Relaxed structures from a DFT study of these cases:
- Ge on Ga's site with added H near the interface of amorphous Al2O3 on amorphous InGa3Zn2O8
- Ge on Ga's site near the interface of amorphous Al2O3 on amorphous InGa3Zn2O8

They can include metastable forms and reference structures, such as a clean host or a free molecule. Learned potentials proposed many of the starting structures, and made any amorphous part.

A periodic cell (Al52Ga29GeHIn10O158Zn20, charge +1, net moment 1 μB), relaxed in r2SCAN:
271
Lattice="11 0 0 0 11 0 0 0 25.3497" pbc="T T T"
Ga 8.347 3.896 0.211
O 7.842 9.377 0.204
O 0.264 9.896 0.263
In 2.497 3.898 0.424
Zn 7.531 0.33 0.712
Zn 3.584 0.677 0.678
O 5.58 7.182 0.692
Ga 9.562 9.093 0.904
Ga 5.523 5.225 0.957
Ga 3.426 7.335 0.991
O 8.927 5.457 1.137
O 5.766 3.195 1.197
O 3.664 5.461 1.155
In 10.964 6.186 1.242
O 1.501 7.721 1.185
O 8.971 2.815 1.587
O 0.345 0.977 1.743
O 2.97 2.287 1.671
Zn 10.916 2.86 1.676
O 3.275 10.092 1.713
Zn 1.421 9.702 1.883
O 8.955 10.555 2.117
O 6.246 0.369 2.191
O 0.767 4.456 2.314
O 9.837 7.8 2.303
Ga 6.013 2.117 2.623
Zn 8.273 6.419 2.728
O 5.983 5.511 2.797
O 3.913 7.809 2.774
Ga 10.26 0.384 3.134
O 7.225 8.005 3.081
Zn 8.692 3.704 3.233
Ga 5.599 7.285 3.343
Ga 3.835 9.866 3.433
Ga 2.794 2.018 3.453
In 7.26 10.017 3.462
O 0.349 9.834 3.579
O 7.26 2.516 3.924
O 4.615 2.569 3.866
Zn 4.728 4.605 3.9
O 0.898 6.712 3.853
Ga 10.67 8.079 3.938
O 2.855 0.348 4.124
Ga 1.224 4.808 4.071
O 9.991 1.873 4.248
O 8.724 5.267 4.272
Zn 2.741 7.136 4.282
O 5.391 9.76 4.399
O 1.725 2.95 4.584
O 3.066 5.225 4.694
O 8.626 10.714 4.912
O 2.914 8.901 5.017
Zn 1.571 10.34 5.089
Ga 8.286 1.563 5.169
O 5.159 7.214 5.177
Ga 5.437 2.493 5.567
O 5.864 4.298 5.639
O 10.023 8.042 5.629
Zn 10.71 2.887 5.83
O 0.482 4.706 5.823
Ga 4.568 8.835 5.954
O 6.615 1.184 6.073
In 7.806 4.987 6.154
Zn 4.783 5.877 6.447
O 8.738 2.892 6.477
In 2.416 3.906 6.533
Zn 10.704 6.348 6.547
In 9.12 9.626 6.677
O 0.583 10.325 6.697
O 4.005 2.447 6.757
O 4.478 10.427 6.984
O 7.08 9.214 7.196
Ga 6.253 10.84 7.293
O 0.95 2.464 7.434
O 1.293 7.056 7.446
O 9.127 5.81 7.465
Zn 1.612 0.635 7.641
O 6.283 6.018 7.72
Ga 0.839 8.76 7.749
O 3.633 5.098 7.808
O 4.198 8.016 7.789
O 8.904 0.294 8.072
In 8.027 2.214 8.45
Ga 4.418 1.919 8.464
O 10.102 8.876 8.47
O 6.101 1.146 8.673
Zn 2.8 6.713 8.684
In 6.205 7.876 8.718
Ga 3.841 9.749 8.674
O 3.121 0.721 8.899
O 2.023 9.456 8.932
Ga 5.432 4.822 8.954
O 7.107 3.977 9.118
Ga 0.366 2.703 9.2
Zn 8.779 5.063 9.172
O 9.651 3.222 9.529
O 4.512 3.28 9.706
O 5.434 9.668 9.664
O 0.238 0.899 9.823
O 1.588 3.95 9.848
Ga 9.6 10.929 9.783
Ga 9.467 7.93 9.895
O 4.826 6.294 10.078
O 7.714 7.473 10.06
Zn 1.859 10.969 10.322
O 9.929 6.22 10.409
Zn 6.331 0.194 10.48
O 8.19 0.975 10.567
O 2.033 6.872 10.616
Ga 3.064 3.369 10.816
O 9.829 9.466 10.999
In 0.633 5.364 11.175
O 2.969 9.782 11.328
O 2.54 1.769 11.566
Zn 7.971 6.248 11.623
In 9.148 2.557 11.658
Ge 4.499 6.313 11.806
Ga 2.163 8.257 11.837
O 10.995 3.48 12.083
O 8.21 4.418 12.142
O 3.64 4.71 12.062
O 5.474 0.683 12.236
Zn 3.607 0.188 12.492
O 6.101 6.696 12.454
Ga 1.043 1.556 12.738
O 10.271 1.021 12.822
Ga 9.887 9.116 12.835
O 3.574 7.428 12.893
O 8.539 7.784 12.951
O 0.651 8.318 13.004
H 6.17 10.393 13.088
O 0.612 5.634 13.281
Ga 6.192 1.884 13.42
O 1.917 0.048 13.477
O 5.976 3.67 13.646
Ga 6.854 7.981 13.637
O 8.027 2.09 13.655
Zn 4.081 4.065 13.811
Al 7.843 4.082 13.828
Al 0.154 4.043 13.863
O 6.581 9.909 13.851
O 1.387 2.771 14.031
Al 0.689 7.047 14.273
O 9.674 9.986 14.443
Ga 9.47 0.919 14.582
O 9.527 4.022 14.608
O 7.49 5.617 14.776
Al 3.761 7.478 14.845
O 4.213 5.677 15.008
O 5.528 1.336 15.13
O 5.767 7.578 15.094
O 3.401 9.285 15.057
Al 2.02 10.462 15.106
O 2.111 6.791 15.217
O 10.348 7.264 15.363
Al 6.491 10.863 15.423
O 3.316 3.408 15.527
Al 5.875 5.743 15.653
Al 8.797 6.456 15.739
Al 1.501 2.482 15.807
O 0.841 4.287 15.834
Al 2.529 5.117 15.848
O 8.096 0.338 15.939
O 10.568 1.893 15.87
O 2.337 0.93 16.03
O 8.25 8.185 16.039
Al 9.966 8.983 15.969
O 0.703 9.644 16.011
Al 4.809 2.669 16.193
Al 9.84 3.542 16.386
O 5.859 4.087 16.478
O 5.759 9.751 16.515
Al 4.084 9.338 16.726
Al 6.617 8.174 16.778
O 9.018 5.155 16.936
O 8.148 2.841 16.966
O 4.071 7.616 16.967
O 6.707 6.346 17.191
Al 7.366 4.382 17.394
Al 8.043 1.188 17.512
O 2.64 5.289 17.588
O 2.942 10.177 17.634
O 4.381 1.916 17.674
O 1.627 2.563 17.75
Al 1.194 9.617 17.748
Al 2.752 1.005 17.916
Al 2.919 6.959 18.141
O 10.244 9.114 18.058
O 10.405 3.461 18.186
O 1.463 7.948 18.206
O 6.602 0.575 18.319
Al 1.279 4.324 18.352
O 9.457 0.815 18.486
Al 0.012 1.799 18.533
O 6.935 8.511 18.484
O 0.98 0.209 18.559
O 0.204 5.719 18.565
Al 10.833 7.42 18.946
Al 9.553 5.046 18.958
Al 7.33 6.805 18.964
O 7.594 4.766 19.1
O 9.079 6.854 19.068
Al 5.208 1.523 19.226
Al 9.548 10.242 19.336
Al 6.452 10.021 19.436
O 4.775 9.331 19.606
O 3.46 0.912 19.671
O 3.534 6.78 19.76
O 6.047 2.88 20.126
O 1.966 4.237 20.065
O 6.027 6.415 20.097
O 0.566 1.895 20.237
O 8.062 10.104 20.221
Al 1.083 0.145 20.467
Al 6.206 4.671 20.543
O 5.785 0.431 20.62
Al 4.977 7.819 20.616
O 2.174 9.72 20.569
O 9.874 4.689 20.673
O 0.267 7.479 20.663
Al 3.852 10.437 20.676
Al 3.022 5.485 20.823
O 10.541 10.307 20.754
Al 1.388 3.023 21.25
O 4.443 4.576 21.377
Al 6.653 1.781 21.493
Al 0.127 5.816 21.548
Al 1.802 8.144 21.529
O 6.346 8.626 21.51
O 1.887 6.25 21.927
O 3.675 8.208 21.864
Al 7.703 9.586 21.886
O 8.331 2.34 21.956
O 7.26 4.868 22.028
Al 8.941 4.199 22.136
O 2.764 2.437 22.249
O 1.094 0.398 22.26
O 0.505 3.987 22.394
O 3.99 10.919 22.477
Al 10.71 10.177 22.584
Al 4.202 3.38 22.665
O 9.181 9.056 22.71
O 7.181 0.117 22.831
O 5.692 2.445 22.839
O 9.85 6.024 22.765
Al 2.562 0.814 23.044
O 0.895 8.823 23.026
Al 6.639 5.763 23.438
O 5.068 6.388 23.373
Al 8.534 1.384 23.465
Al 9.312 7.469 23.544
Al 4.271 7.903 23.472
Al 5.45 10.807 23.521
O 10.026 0.481 23.862
O 9.312 3.738 23.925
O 7.637 7.116 24.023
Al 0.077 3.968 24.069
O 5.458 9.134 24.103
O 4.09 3.487 24.422
O 2.946 8.011 24.626
O 2.146 0.546 24.695
Al 5.744 2.596 24.767
O 6.678 4.579 24.817
Al 1.117 8.385 24.775
O 5.162 0.86 24.902
O 7.566 1.92 24.861
O 0.951 5.172 24.994
O 10.327 7.701 24.98
O 0.558 2.596 25.074
Al 6.637 8.196 25.055
Al 0.437 0.751 25.224

A periodic cell (Al52Ga29GeHIn10O158Zn20, charge +2), relaxed in r2SCAN:
271
Lattice="11 0 0 0 11 0 0 0 25.3497" pbc="T T T"
Ga 8.344 3.878 0.212
O 7.836 9.373 0.22
O 0.263 9.895 0.272
In 2.503 3.897 0.416
Zn 7.506 0.319 0.701
Zn 3.585 0.68 0.675
O 5.591 7.186 0.723
Ga 9.561 9.092 0.908
Ga 5.529 5.227 0.956
Ga 3.422 7.329 0.997
O 5.773 3.194 1.202
O 8.92 5.441 1.155
O 3.669 5.457 1.167
In 10.953 6.183 1.233
O 1.497 7.715 1.195
O 8.97 2.804 1.601
O 0.353 0.986 1.742
O 2.972 2.293 1.676
Zn 10.918 2.869 1.669
O 3.273 10.109 1.731
Zn 1.426 9.691 1.881
O 8.954 10.549 2.132
O 6.246 0.37 2.201
O 0.747 4.467 2.334
O 9.835 7.795 2.31
Ga 6.015 2.117 2.626
Zn 8.272 6.423 2.732
O 5.986 5.507 2.805
O 3.907 7.816 2.782
Ga 10.27 0.387 3.116
O 7.229 7.999 3.123
Zn 8.671 3.72 3.22
Ga 5.595 7.282 3.334
Ga 3.834 9.882 3.446
Ga 2.791 2.02 3.454
In 7.259 10.014 3.462
O 0.348 9.835 3.58
O 7.253 2.515 3.946
O 4.616 2.575 3.871
Zn 4.716 4.606 3.886
O 0.9 6.72 3.898
Ga 10.669 8.084 3.941
O 2.855 0.36 4.147
Ga 1.219 4.819 4.081
O 10 1.841 4.269
O 8.73 5.265 4.28
Zn 2.747 7.145 4.293
O 5.389 9.783 4.417
O 1.724 2.952 4.591
O 3.069 5.223 4.707
O 8.588 10.707 4.944
O 2.907 8.912 5.032
Zn 1.56 10.349 5.088
Ga 8.296 1.56 5.175
O 5.142 7.227 5.178
Ga 5.46 2.507 5.557
O 5.873 4.313 5.642
O 10.024 8.047 5.636
Zn 10.73 2.877 5.819
O 0.491 4.7 5.843
Ga 4.561 8.847 5.957
O 6.634 1.219 6.123
In 7.811 4.981 6.153
Zn 4.783 5.881 6.438
O 8.759 2.892 6.481
In 2.429 3.897 6.524
Zn 10.702 6.347 6.538
In 9.112 9.623 6.682
O 0.56 10.33 6.69
O 4.03 2.462 6.756
O 4.48 10.433 6.998
O 7.079 9.221 7.224
Ga 6.253 10.845 7.299
O 0.965 2.455 7.443
O 9.121 5.816 7.462
O 1.283 7.061 7.452
Zn 1.593 0.61 7.672
O 6.267 6.032 7.728
Ga 0.829 8.764 7.735
O 3.629 5.101 7.803
O 4.185 8.027 7.809
O 8.908 0.294 8.08
In 8.025 2.208 8.437
Ga 4.426 1.924 8.46
O 10.096 8.878 8.47
O 6.101 1.144 8.692
Zn 2.793 6.714 8.678
In 6.189 7.882 8.73
Ga 3.836 9.76 8.685
O 3.126 0.74 8.906
Ga 5.421 4.827 8.943
O 2.005 9.507 8.9
O 7.099 3.971 9.076
Ga 0.364 2.709 9.196
Zn 8.77 5.06 9.165
O 9.647 3.218 9.521
O 4.509 3.287 9.7
O 5.426 9.672 9.681
O 0.239 0.902 9.813
Ga 9.602 10.933 9.786
O 1.584 3.953 9.85
Ga 9.459 7.929 9.888
O 4.82 6.286 10.086
O 7.708 7.472 10.055
Zn 1.868 10.994 10.334
O 9.923 6.218 10.393
Zn 6.33 0.199 10.488
O 8.194 0.976 10.568
O 2.003 6.879 10.594
Ga 3.063 3.37 10.811
O 9.822 9.467 10.99
In 0.622 5.366 11.177
O 2.963 9.775 11.311
O 2.54 1.768 11.556
Zn 7.971 6.25 11.622
In 9.156 2.555 11.663
Ge 4.512 6.302 11.814
Ga 2.162 8.248 11.828
O 10.994 3.485 12.078
O 8.205 4.415 12.122
O 3.642 4.704 12.059
O 5.468 0.682 12.234
Zn 3.612 0.169 12.495
O 6.108 6.69 12.455
Ga 1.051 1.553 12.744
O 10.281 1.016 12.807
Ga 9.889 9.118 12.83
O 3.575 7.42 12.873
O 8.543 7.786 12.931
O 0.648 8.317 12.988
H 6.17 10.376 13.09
O 0.605 5.64 13.27
Ga 6.197 1.875 13.423
O 1.926 0.042 13.468
O 8.031 2.082 13.633
O 5.977 3.664 13.622
Ga 6.873 7.971 13.655
Zn 4.085 4.061 13.814
Al 7.841 4.088 13.814
O 6.595 9.905 13.85
Al 0.161 4.048 13.872
O 1.404 2.777 14.016
Al 0.685 7.051 14.268
O 9.676 9.987 14.432
Ga 9.472 0.917 14.575
O 9.521 4.018 14.593
O 7.488 5.628 14.757
Al 3.763 7.478 14.849
O 4.215 5.677 14.996
O 3.408 9.286 15.045
O 5.531 1.332 15.124
O 5.762 7.578 15.09
Al 2.026 10.461 15.105
O 2.112 6.792 15.201
O 10.343 7.267 15.354
Al 6.496 10.858 15.425
O 3.32 3.409 15.523
Al 5.876 5.744 15.65
Al 8.794 6.456 15.738
O 10.57 1.896 15.845
Al 1.505 2.485 15.8
O 0.84 4.291 15.802
Al 2.527 5.12 15.841
O 8.102 0.338 15.933
O 2.34 0.933 16.019
O 8.242 8.188 16.018
Al 9.965 8.986 15.969
O 0.704 9.643 16.001
Al 4.81 2.667 16.193
Al 9.832 3.536 16.379
O 5.865 4.085 16.463
O 5.759 9.747 16.512
Al 4.084 9.337 16.723
Al 6.619 8.173 16.779
O 9.015 5.149 16.924
O 8.146 2.835 16.957
O 4.063 7.613 16.954
O 6.71 6.345 17.182
Al 7.367 4.377 17.392
Al 8.044 1.185 17.511
O 2.635 5.289 17.579
O 2.939 10.178 17.622
O 4.381 1.915 17.672
O 1.626 2.566 17.739
Al 1.19 9.617 17.741
Al 2.751 1.005 17.914
O 10.24 9.115 18.044
Al 2.916 6.958 18.139
O 10.402 3.457 18.176
O 1.46 7.948 18.2
O 6.602 0.573 18.314
Al 1.286 4.321 18.36
O 9.459 0.813 18.481
Al 0.012 1.799 18.535
O 6.939 8.508 18.483
O 0.982 0.21 18.555
O 0.206 5.712 18.565
Al 10.835 7.415 18.943
Al 9.555 5.041 18.958
Al 7.333 6.802 18.964
O 7.595 4.765 19.096
O 9.082 6.85 19.056
Al 5.209 1.523 19.226
Al 9.548 10.24 19.333
Al 6.453 10.019 19.436
O 4.775 9.33 19.602
O 3.46 0.911 19.668
O 3.535 6.777 19.755
O 6.045 2.88 20.128
O 1.974 4.233 20.066
O 6.029 6.413 20.096
O 0.57 1.894 20.235
O 8.063 10.103 20.219
Al 1.086 0.142 20.465
Al 6.206 4.67 20.545
O 5.785 0.429 20.619
Al 4.977 7.818 20.613
O 2.179 9.719 20.572
O 9.873 4.688 20.674
O 0.267 7.478 20.66
O 10.544 10.303 20.749
Al 3.856 10.438 20.674
Al 3.024 5.486 20.826
Al 1.392 3.02 21.252
O 4.447 4.582 21.387
Al 6.654 1.78 21.493
Al 0.127 5.815 21.547
Al 1.802 8.142 21.528
O 6.344 8.626 21.511
O 1.885 6.248 21.927
O 3.677 8.196 21.866
Al 7.703 9.584 21.885
O 8.332 2.34 21.959
O 7.26 4.867 22.031
Al 8.941 4.196 22.137
O 1.094 0.396 22.259
O 2.766 2.434 22.252
O 0.505 3.985 22.394
O 3.993 10.915 22.479
Al 10.711 10.174 22.58
Al 4.205 3.377 22.666
O 9.181 9.055 22.712
O 7.183 0.114 22.834
O 5.694 2.44 22.843
O 9.854 6.022 22.77
Al 2.562 0.809 23.042
O 0.895 8.82 23.029
Al 6.641 5.761 23.441
O 5.07 6.388 23.41
Al 8.536 1.381 23.465
Al 9.313 7.468 23.543
Al 4.269 7.902 23.477
Al 5.452 10.804 23.522
O 10.029 0.479 23.866
O 9.314 3.737 23.93
O 7.64 7.113 24.03
Al 0.079 3.97 24.067
O 5.457 9.132 24.11
O 4.094 3.482 24.425
O 2.946 8.013 24.637
O 2.148 0.544 24.697
Al 5.748 2.595 24.767
O 6.68 4.576 24.821
Al 1.116 8.384 24.777
O 5.175 0.854 24.912
O 7.572 1.921 24.866
O 0.954 5.17 25
O 10.324 7.7 24.986
O 0.562 2.599 25.076
Al 6.634 8.19 25.058
Al 0.438 0.751 25.219

A periodic cell (Al52Ga29GeHIn10O158Zn20), relaxed in r2SCAN:
271
Lattice="11 0 0 0 11 0 0 0 25.3497" pbc="T T T"
Ga 8.365 3.89 0.231
O 7.866 9.371 0.23
O 0.279 9.907 0.285
In 2.51 3.898 0.426
Zn 7.57 0.33 0.705
Zn 3.608 0.678 0.673
O 5.653 7.186 0.794
Ga 9.582 9.082 0.929
Ga 5.542 5.221 0.952
Ga 3.402 7.327 1.003
O 5.781 3.175 1.207
O 8.938 5.449 1.165
O 3.683 5.466 1.15
In 10.963 6.185 1.232
O 1.495 7.724 1.196
O 8.965 2.803 1.62
O 2.979 2.288 1.671
Zn 10.911 2.871 1.69
O 3.267 10.119 1.731
O 0.354 0.989 1.77
Zn 1.422 9.706 1.911
O 8.977 10.548 2.137
O 6.263 0.333 2.155
O 0.768 4.468 2.313
O 9.854 7.784 2.329
Ga 6.01 2.068 2.614
O 5.996 5.468 2.798
Zn 8.298 6.371 2.786
O 3.909 7.821 2.758
O 7.263 7.97 3.142
Ga 10.276 0.376 3.16
Zn 8.66 3.623 3.297
Ga 5.61 7.263 3.253
Ga 2.781 1.992 3.446
Ga 3.82 9.866 3.449
In 7.273 9.994 3.446
O 0.352 9.82 3.611
O 4.615 2.504 3.861
Zn 4.75 4.538 3.886
O 0.948 6.723 3.878
O 7.237 2.402 3.961
Ga 10.69 8.057 3.967
O 2.808 0.333 4.141
Ga 1.239 4.821 4.064
O 9.96 1.84 4.289
O 8.698 5.192 4.322
Zn 2.805 7.128 4.311
O 5.401 9.793 4.371
O 1.708 2.943 4.553
O 3.088 5.191 4.658
O 8.622 10.651 4.935
O 2.947 8.907 5.028
O 5.134 7.214 5.102
Ga 8.268 1.484 5.244
Zn 1.575 10.301 5.152
Ga 5.457 2.403 5.561
O 5.87 4.221 5.621
O 10.003 7.962 5.644
Zn 10.648 2.918 5.835
O 0.484 4.697 5.809
Ga 4.65 8.86 5.934
O 6.626 1.128 6.173
In 7.77 4.942 6.222
Zn 4.777 5.844 6.338
O 8.722 2.837 6.524
In 2.399 3.822 6.489
Zn 10.672 6.282 6.618
O 3.993 2.401 6.71
In 9.048 9.518 6.68
O 0.488 10.245 6.702
O 4.524 10.45 6.967
O 7.012 9.1 7.154
O 0.884 2.449 7.406
O 9.111 5.713 7.523
O 1.248 7.022 7.514
Ga 6.299 10.781 7.471
O 6.239 5.997 7.64
Zn 1.399 0.584 7.725
O 3.613 5.055 7.677
O 4.187 8.039 7.716
Ga 0.748 8.713 7.814
O 8.666 0.189 8.083
Ga 4.356 1.883 8.427
In 7.951 2.212 8.511
O 9.997 8.831 8.51
Zn 2.869 6.705 8.562
Ga 3.796 9.762 8.601
O 6.038 1.178 8.739
In 6.153 7.804 8.733
O 3.049 0.688 8.828
Ga 5.344 4.797 8.884
O 1.984 9.424 8.928
O 7.024 3.993 9.079
Ga 0.261 2.718 9.165
Zn 8.678 5.138 9.322
O 5.471 9.711 9.519
O 0.155 0.824 9.611
O 9.563 3.211 9.553
O 4.379 3.278 9.633
O 1.505 3.933 9.775
O 4.648 6.321 9.85
Ga 9.488 10.889 9.772
Ga 9.383 7.863 9.978
O 7.669 7.184 10.055
Zn 1.824 0.007 10.312
O 10.122 6.239 10.273
Zn 6.219 0.228 10.578
O 8.149 0.989 10.569
Ga 2.945 3.275 10.775
O 2.261 6.85 10.751
O 9.681 9.443 11.002
In 0.675 5.334 11.211
O 2.955 9.813 11.283
O 2.369 1.674 11.448
Ge 4.009 6.304 11.547
In 9.135 2.55 11.711
Zn 7.478 6.264 11.899
Ga 2.115 8.375 11.934
O 3.279 4.651 11.983
O 5.292 0.988 12.087
O 10.981 3.487 12.081
O 8.204 4.446 12.164
H 5.712 8.728 12.175
O 5.576 5.969 12.317
Zn 3.633 0.181 12.498
O 10.292 0.964 12.765
Ga 1.036 1.503 12.781
O 3.464 7.468 12.898
Ga 9.739 9.092 12.862
O 8.274 7.913 12.963
O 0.549 8.309 12.959
O 0.613 5.639 13.283
Zn 4.671 4.486 13.389
Ga 6.6 8.707 13.447
O 1.956 0.009 13.482
Ga 6.285 1.548 13.531
O 8.125 2.019 13.677
O 6.12 3.425 13.759
Al 0.174 4.039 13.874
Al 7.86 4.009 13.855
O 1.37 2.739 14.031
O 6.753 10.483 13.979
Al 0.709 7.053 14.265
O 9.712 10.01 14.446
Ga 9.484 0.924 14.614
O 9.546 4.003 14.6
O 7.504 5.593 14.756
Al 3.802 7.508 14.76
O 4.267 5.71 14.946
O 5.801 7.717 14.969
O 3.41 9.305 15.052
Al 2.044 10.485 15.134
O 2.147 6.811 15.195
O 5.569 1.409 15.31
O 10.347 7.304 15.308
Al 6.574 -0.001 15.634
O 3.274 3.448 15.588
Al 5.915 5.856 15.604
Al 8.777 6.518 15.689
Al 1.597 2.542 15.805
O 0.831 4.313 15.817
Al 2.605 5.119 15.789
O 10.592 1.905 15.904
O 2.362 0.951 16.045
Al 9.984 9.021 15.963
O 0.723 9.671 16.035
O 8.232 0.353 16.102
O 8.317 8.245 16.095
Al 4.804 2.795 16.177
Al 9.905 3.592 16.372
O 5.856 4.21 16.498
O 5.767 9.8 16.573
Al 6.661 8.252 16.729
Al 4.102 9.349 16.702
O 9.059 5.224 16.911
O 8.184 2.915 16.975
O 4.124 7.633 16.965
O 6.756 6.445 17.138
Al 7.394 4.46 17.343
Al 8.129 1.292 17.584
O 2.649 5.333 17.552
O 2.988 10.203 17.646
O 4.398 2.021 17.695
O 1.652 2.595 17.768
Al 1.228 9.656 17.766
Al 2.801 1.053 17.907
Al 2.953 6.984 18.116
O 10.292 9.162 18.115
O 10.441 3.513 18.19
O 1.502 7.985 18.214
O 6.643 0.657 18.316
Al 1.309 4.369 18.328
Al 0.063 1.846 18.537
O 6.966 8.578 18.466
O 1.02 0.241 18.582
O 9.493 0.891 18.603
O 0.239 5.766 18.597
Al 9.577 5.096 18.936
Al 7.363 6.875 18.922
Al 10.862 7.473 18.948
O 7.609 4.837 19.064
O 9.108 6.904 19.077
Al 5.233 1.607 19.215
Al 6.489 10.102 19.373
Al 9.568 10.277 19.37
O 3.503 0.958 19.675
O 4.848 9.382 19.673
O 3.564 6.821 19.75
O 6.076 2.956 20.13
O 2.002 4.269 20.059
O 6.071 6.482 20.084
O 8.063 10.098 20.241
O 0.604 1.924 20.254
Al 1.105 0.176 20.479
Al 6.255 4.743 20.516
O 5.832 0.508 20.619
Al 5.014 7.857 20.642
O 2.22 9.759 20.599
O 9.88 4.728 20.666
O 0.288 7.534 20.673
Al 3.89 10.502 20.676
Al 3.046 5.527 20.808
O 10.561 10.339 20.787
Al 1.423 3.063 21.246
O 4.476 4.646 21.398
Al 6.669 1.863 21.482
Al 0.136 5.858 21.519
Al 1.831 8.169 21.534
O 6.345 8.587 21.661
O 1.893 6.263 21.917
O 3.694 8.181 21.893
Al 7.707 9.58 21.903
O 8.351 2.361 21.98
O 7.287 4.905 22.03
Al 8.977 4.236 22.144
O 1.121 0.421 22.281
O 2.795 2.473 22.259
O 0.501 3.991 22.393
O 4.024 10.939 22.487
Al 10.736 10.194 22.597
Al 4.229 3.432 22.67
O 9.201 9.07 22.725
O 5.721 2.495 22.847
O 9.876 6.054 22.76
O 7.204 0.1 22.872
Al 2.592 0.844 23.05
O 0.92 8.843 23.044
Al 8.534 1.36 23.461
Al 6.666 5.77 23.456
O 5.09 6.39 23.507
Al 9.329 7.486 23.549
Al 4.297 7.911 23.498
Al 5.477 10.795 23.536
O 10.042 0.49 23.88
O 9.329 3.795 23.948
Al 0.094 3.981 24.07
O 7.667 7.112 24.058
O 5.453 9.142 24.183
O 4.108 3.505 24.433
O 2.959 8.018 24.647
O 2.162 0.571 24.703
Al 5.765 2.607 24.766
O 6.698 4.571 24.832
Al 1.13 8.399 24.786
O 5.176 0.877 24.894
O 7.596 1.926 24.867
O 0.977 5.181 24.995
O 10.342 7.71 24.992
O 0.557 2.61 25.094
Al 6.656 8.188 25.087
Al 0.451 0.763 25.236
